Relaxed structures: F-43m CuI(100) on P42/ncm AuBr(001)

2 cells of CuI(100) on 2 of AuBr(001), with [001] along [110]; the film is strained by −1.1% and −1.1% in the plane and +1.8% along its normal. The learned potential PET-MAD placed the film on the substrate, for up to three pairs of terminations. DFT then relaxed up to 6 Å on each side of the interface, with the rest of the substrate held and the rest of the film rigid, and the same atoms of each slab alone.

The interface (12 Au, 12 Br, 14 Cu and 14 I atoms), relaxed in r2SCAN+rVV10:
52
Lattice="4.1836 4.1836 0 -4.1836 4.1836 0 0 0 51.2" pbc="T T F"
Br 0.002 2.089 6.848
Br 0.002 6.273 6.848
Au -1.042 3.131 8.843
Au -3.136 5.225 8.841
Au 1.048 5.225 8.841
Au -1.042 7.314 8.843
Br -2.089 4.176 10.827
Br 2.095 4.176 10.827
Br 0 2.092 13.13
Br 0 6.276 13.13
Au -1.046 1.046 15.116
Au -3.138 3.138 15.116
Au 1.046 3.138 15.116
Au -1.046 5.23 15.116
Br -2.092 4.184 17.102
Br 2.092 4.184 17.102
Br 0.016 2.071 19.363
Br 0.003 6.298 19.362
Au -1.022 3.132 21.338
Au 1.047 5.242 21.337
Au 3.133 3.161 21.362
Au -3.109 5.213 21.363
Br -2.029 4.158 23.361
Br 2.058 4.22 23.361
Cu -2.079 2.098 25.061
I 0.2 2.094 25.964
I -0.175 6.283 25.965
Cu -4.17 4.188 27.485
Cu 0.013 4.188 27.48
I -2.078 4.18 29.009
I 2.104 4.198 29.009
Cu -2.079 2.097 30.523
Cu -2.079 6.281 30.523
I 0.012 2.097 32.046
I 0.012 6.281 32.046
Cu -4.171 4.189 33.569
Cu 0.012 4.189 33.569
I -2.079 4.189 35.092
I 2.104 4.189 35.092
Cu -2.079 2.097 36.615
Cu -2.079 6.281 36.615
I 0.012 2.097 38.138
I 0.012 6.281 38.138
Cu -4.171 4.189 39.661
Cu 0.012 4.189 39.661
I -2.072 4.189 41.157
I 2.113 4.191 41.207
Cu -2.022 2.099 42.842
Cu -2.027 6.275 42.837
Cu -0.755 4.193 43.522
I 0.072 1.978 44.359
I 0.067 6.412 44.353

The strained slab of F-43m CuI(100) alone (14 Cu and 14 I atoms), relaxed in r2SCAN+rVV10:
28
Lattice="4.1836 4.1836 0 -4.1836 4.1836 0 0 0 32" pbc="T T F"
I 0.139 2.047 6.739
I -0.115 6.224 6.733
Cu -2.082 2.857 7.577
Cu 0.007 4.139 8.257
Cu 0.016 8.32 8.25
I -2.081 4.182 9.934
I 2.104 4.181 9.884
Cu -2.077 2.1 11.431
Cu -2.077 6.284 11.431
I 0.015 2.1 12.954
I 0.014 6.284 12.954
Cu -4.169 4.192 14.477
Cu 0.015 4.192 14.477
I -2.077 4.192 16
I 2.106 4.192 16
Cu -2.077 2.1 17.523
Cu -2.077 6.284 17.523
I 0.015 2.1 19.047
I 0.014 6.284 19.047
Cu -4.169 4.192 20.57
Cu 0.015 4.192 20.57
I -2.07 4.192 22.066
I 2.115 4.195 22.115
Cu -2.025 6.278 23.745
Cu -2.02 2.102 23.75
Cu -0.753 4.197 24.43
I 0.074 1.981 25.267
I 0.069 6.415 25.262

The interface (12 Au, 12 Br, 14 Cu and 14 I atoms), relaxed in r2SCAN+rVV10:
52
Lattice="4.1836 4.1836 0 -4.1836 4.1836 0 0 0 56" pbc="T T F"
Br 0.002 2.089 7.477
Br 0.002 6.273 7.477
Au -1.042 3.131 9.472
Au -3.136 5.225 9.47
Au 1.048 5.225 9.47
Au -1.042 7.314 9.472
Br -2.089 4.176 11.456
Br 2.095 4.176 11.456
Br 0 2.092 13.759
Br 0 6.276 13.759
Au -1.046 1.046 15.745
Au -3.138 3.138 15.745
Au 1.046 3.138 15.745
Au -1.046 5.23 15.745
Br -2.092 4.184 17.731
Br 2.092 4.184 17.731
Br 0.005 2.077 20.036
Br 0.003 6.259 20.011
Au -1.047 3.117 22.02
Au -3.131 5.202 22.019
Au 1.047 5.206 21.996
Au -1.046 7.298 21.996
Br -2.093 4.155 24.017
Br 2.088 4.152 23.986
I -0.003 2.041 26.558
Cu -0.058 0.734 28.646
Cu -0.048 3.345 28.647
I -2.139 4.13 29.906
I 2.044 4.135 29.914
Cu -2.13 6.221 31.431
Cu 2.034 6.232 31.437
I -0.047 2.031 32.963
I -0.047 6.215 32.963
Cu -0.047 4.123 34.486
Cu -0.047 8.306 34.486
I -2.139 4.123 36.01
I 2.045 4.123 36.01
Cu -2.139 6.215 37.533
Cu 2.045 6.215 37.533
I -0.047 2.031 39.056
I -0.047 6.215 39.056
Cu -0.047 4.123 40.579
Cu -0.047 8.306 40.579
I -2.139 4.123 42.102
I 2.045 4.123 42.102
Cu -2.134 6.202 43.627
Cu 2.051 6.224 43.626
I -0.044 2.039 45.157
I -0.044 6.22 45.155
Cu 0.74 4.132 46.423
Cu 3.349 4.126 46.415
I 2.05 4.13 48.523

The strained slab of F-43m CuI(100) alone (14 Cu and 14 I atoms), relaxed in r2SCAN+rVV10:
28
Lattice="4.1836 4.1836 0 -4.1836 4.1836 0 0 0 35.84" pbc="T T F"
I -0.056 2.027 6.944
Cu -0.049 0.726 9.043
Cu -0.049 3.33 9.041
I -2.14 4.122 10.299
I 2.042 4.121 10.298
Cu -2.129 6.214 11.829
Cu 2.036 6.213 11.828
I -0.047 2.031 13.351
I -0.047 6.215 13.351
Cu -0.047 4.123 14.874
Cu -0.047 8.306 14.874
I -2.139 4.123 16.398
I 2.045 4.123 16.398
Cu -2.139 6.215 17.921
Cu 2.045 6.215 17.921
I -0.047 2.031 19.444
I -0.047 6.215 19.444
Cu -0.047 4.123 20.967
Cu -0.047 8.306 20.967
I -2.139 4.123 22.49
I 2.045 4.123 22.49
Cu -2.134 6.202 24.014
Cu 2.051 6.224 24.014
I -0.044 2.039 25.545
I -0.044 6.22 25.543
Cu 0.74 4.132 26.811
Cu 3.349 4.126 26.803
I 2.05 4.13 28.911
